Relaxed point defects in Zn2SiO4 (Pbca)

Each is one defect in a periodic cell, named by the atoms that it adds and removes. Nearby atoms may have rearranged, and its site needn't be the most stable one. Unless it was free, the lattice is the bulk crystal's, which may come from another functional.

One interstitial Na atom (NaO128Si32Zn64, charge +1), relaxed in r2SCAN:
225
Lattice="0 10.9044 -9.6763 0 -10.9044 -9.6763 -12.2166 0 -9.6763" pbc="T T T"
O -11.647 -0.135 -26.809
Zn -11.281 -0.675 -24.977
O -9.646 -1.497 -24.37
O -11.743 3.96 -24.337
O -8.692 1.482 -24.005
O -11.294 1.078 -23.947
Zn -7.059 0.64 -23.431
Si -11.357 -4.085 -23.037
Si -9.988 1.361 -23.02
Zn -9.512 -1.734 -22.399
Zn -11.866 3.711 -22.374
O -11.185 -2.737 -22.105
O -3.694 0.08 -22.092
O -10.179 2.709 -22.09
O -11.615 -5.293 -21.966
O -11.626 5.599 -21.951
O -9.725 0.148 -21.949
O -6.659 0.144 -21.584
O -8.143 -2.738 -21.427
O -7.103 2.722 -21.393
Zn -6.476 -1.754 -21.137
Zn -8.818 3.7 -21.112
Si -8.325 -4.089 -20.497
Si -6.916 1.348 -20.502
Zn -4.116 0.268 -20.261
Zn -11.261 -4.739 -20.133
Zn -10.09 0.695 -20.117
Zn -11.276 6.141 -20.119
O -2.296 1.085 -19.699
O -11.874 -9.402 -19.56
O -7.019 -4.359 -19.565
O -8.209 1.065 -19.561
O -5.56 1.446 -19.568
O -9.619 -3.962 -19.513
O -11.752 1.476 -19.518
O -9.619 6.925 -19.522
O -8.682 -6.943 -19.164
O -11.273 -6.531 -19.153
O -6.56 -1.483 -19.16
O -3.944 -1.21 -19.053
O -10.077 -1.079 -19.131
O -8.706 3.959 -19.148
O -11.316 4.367 -19.11
O -5.161 4.38 -19.017
Zn -7.039 -6.144 -18.582
Zn -8.229 -0.714 -18.555
Zn -2.106 -0.605 -18.542
Zn -7.057 4.756 -18.537
Si -9.988 -6.823 -18.196
Si -11.385 -1.371 -18.202
Si -10.012 4.084 -18.177
Si -11.403 9.555 -18.205
Si -5.289 -1.402 -18.142
Si -3.882 4.224 -17.982
Zn -11.902 -9.156 -17.576
Zn -3.391 -3.699 -17.559
Zn -9.511 7.183 -17.558
Zn -9.509 -3.731 -17.539
Zn -11.88 1.733 -17.545
Zn -5.725 1.742 -17.539
O -10.203 -8.188 -17.296
O -11.185 -2.718 -17.272
O -10.202 2.732 -17.252
O -11.197 8.195 -17.296
O -5.098 -2.741 -17.215
O -9.753 -5.616 -17.115
O -3.633 -5.595 -17.123
O -11.637 -0.155 -17.132
O -5.501 -0.147 -17.117
O -4.121 2.825 -17.119
O -9.788 5.306 -17.111
O -3.776 5.46 -16.947
O -6.718 -5.598 -16.748
O -8.571 -0.153 -16.729
O -2.482 -0.111 -16.715
O -6.743 5.294 -16.704
O -7.171 -8.17 -16.598
O -8.14 -2.715 -16.582
O -2.037 -2.698 -16.565
O -7.131 2.72 -16.577
O -8.139 8.164 -16.591
O -1.019 2.717 -16.539
Zn -8.843 -9.187 -16.305
Zn -6.482 -3.732 -16.276
Zn -0.343 -3.7 -16.33
Zn -8.82 1.731 -16.297
Zn -6.442 7.17 -16.301
Zn -2.724 1.777 -16.242
Si -6.968 -6.816 -15.688
Si -8.326 -1.364 -15.654
Si -2.222 -1.335 -15.653
Si -8.348 9.515 -15.676
Si -6.96 4.07 -15.64
Si -0.825 4.084 -15.642
Zn -10.107 -6.151 -15.282
Zn -4.015 -6.078 -15.309
Zn -11.267 -0.71 -15.307
Zn -5.167 -0.689 -15.271
Zn -10.106 4.751 -15.28
Zn -4.006 4.76 -15.152
O -5.646 -6.93 -14.735
O -8.249 -6.537 -14.724
O -9.625 -1.488 -14.676
O -3.513 -1.475 -14.662
O -7.018 -1.086 -14.725
O -0.913 -1.063 -14.727
O -11.763 3.974 -14.655
O -8.27 4.34 -14.708
O -2.13 4.367 -14.706
O -7.043 9.781 -14.736
O -2.155 -6.541 -14.643
O -5.674 3.962 -14.642
O -5.235 -9.88 -14.41
O -0.431 -3.942 -14.355
O -10.084 -4.37 -14.286
O -3.991 -4.34 -14.295
O -6.59 -3.983 -14.309
O -11.299 1.076 -14.302
O -5.192 1.082 -14.276
O -8.7 1.464 -14.326
O -2.59 1.487 -14.29
O -10.059 6.531 -14.293
O -6.561 6.929 -14.323
O -3.946 6.553 -14.209
Zn -8.248 -4.765 -13.717
Zn -2.157 -4.352 -13.705
Zn -7.045 0.695 -13.724
Zn -0.929 0.704 -13.712
Zn -8.211 6.127 -13.726
Zn -2.088 6.133 -13.7
Si -3.939 -9.61 -13.485
Si -10.001 1.336 -13.354
Si -11.383 -4.088 -13.344
Si -5.294 -4.091 -13.334
Si -3.899 1.369 -13.328
Si -5.28 6.815 -13.321
Zn -5.843 -7.19 -12.808
Zn -2.441 -7.127 -12.751
Zn -3.365 9.069 -12.834
Zn -9.511 -1.746 -12.702
Zn -3.434 -1.705 -12.672
Zn -11.77 3.729 -12.662
Zn -5.78 3.716 -12.675
O -4.101 -8.195 -12.644
O -11.196 -2.737 -12.417
O -5.09 -2.748 -12.409
O -10.168 2.681 -12.405
O -4.092 2.722 -12.407
O -5.084 8.176 -12.409
O -5.495 -5.338 -12.289
O -9.791 0.127 -12.274
O -3.665 0.158 -12.251
O -5.536 5.601 -12.257
O -2.459 -5.34 -11.992
O -1.062 -8.185 -11.858
O -8.562 -5.332 -11.887
O -6.722 0.14 -11.892
O -0.603 0.126 -11.882
O -8.578 5.599 -11.889
O -2.444 5.584 -11.872
O -8.135 -2.764 -11.758
O -2.029 -2.822 -11.844
O -2.029 8.155 -11.752
O -7.152 2.704 -11.747
O -1.025 2.7 -11.746
Zn -0.362 -1.762 -11.472
Zn -6.474 -1.739 -11.467
Zn -8.808 3.717 -11.452
Zn -0.354 9.174 -11.462
Zn -2.703 3.705 -11.449
Si -0.938 -9.53 -10.893
Si -2.214 -4.175 -10.868
Si -8.32 -4.11 -10.823
Si -6.978 1.352 -10.821
Si -0.839 1.35 -10.817
Si -2.209 6.808 -10.813
Na -3.829 -8.053 -10.486
Zn -10.174 0.726 -10.456
Zn -5.164 -4.798 -10.442
Zn -4.014 0.724 -10.424
Zn -5.165 6.159 -10.436
O -7.012 -4.397 -9.894
O -0.901 -4.388 -9.942
O -3.503 -4 -9.884
O -8.297 1.082 -9.905
O -2.147 1.078 -9.881
O -0.907 6.544 -9.869
O -5.681 1.482 -9.838
O -3.509 6.924 -9.836
O -6.61 -1.491 -9.506
O -0.467 -1.506 -9.509
O -10.114 -1.057 -9.476
O -3.993 -1.092 -9.482
O -2.581 3.958 -9.478
O -5.188 4.378 -9.455
O -0.5 9.45 -9.494
O -2.58 -6.835 -9.229
Zn -0.885 -6.146 -8.889
Zn -8.259 -0.685 -8.907
Zn -2.129 -0.72 -8.932
Zn -0.942 4.767 -8.867
Si -5.301 -1.361 -8.545
Si -3.89 4.092 -8.517
Zn -3.395 -3.66 -7.919
Zn -5.789 1.739 -7.868
O -5.099 -2.704 -7.61
O -4.1 2.74 -7.6
O -5.536 -0.147 -7.476
O -8.59 -0.166 -7.062
O -2.457 -0.15 -7.104
O -0.565 -5.609 -7.033
O -1.993 -2.707 -6.968
O -0.668 5.315 -7.012
O -1.033 2.745 -6.879
Zn -2.712 1.723 -6.704
Zn -0.335 -3.727 -6.62
Si -2.204 -1.365 -6.042
Si -0.844 4.09 -5.949
Zn -5.204 -0.781 -5.674
O -3.519 -1.51 -5.086
O -0.916 -1.09 -5.086
O -2.593 1.469 -4.715
O -0.464 -3.957 -4.647
Zn -0.933 0.669 -4.101
O -0.661 0.139 -2.253
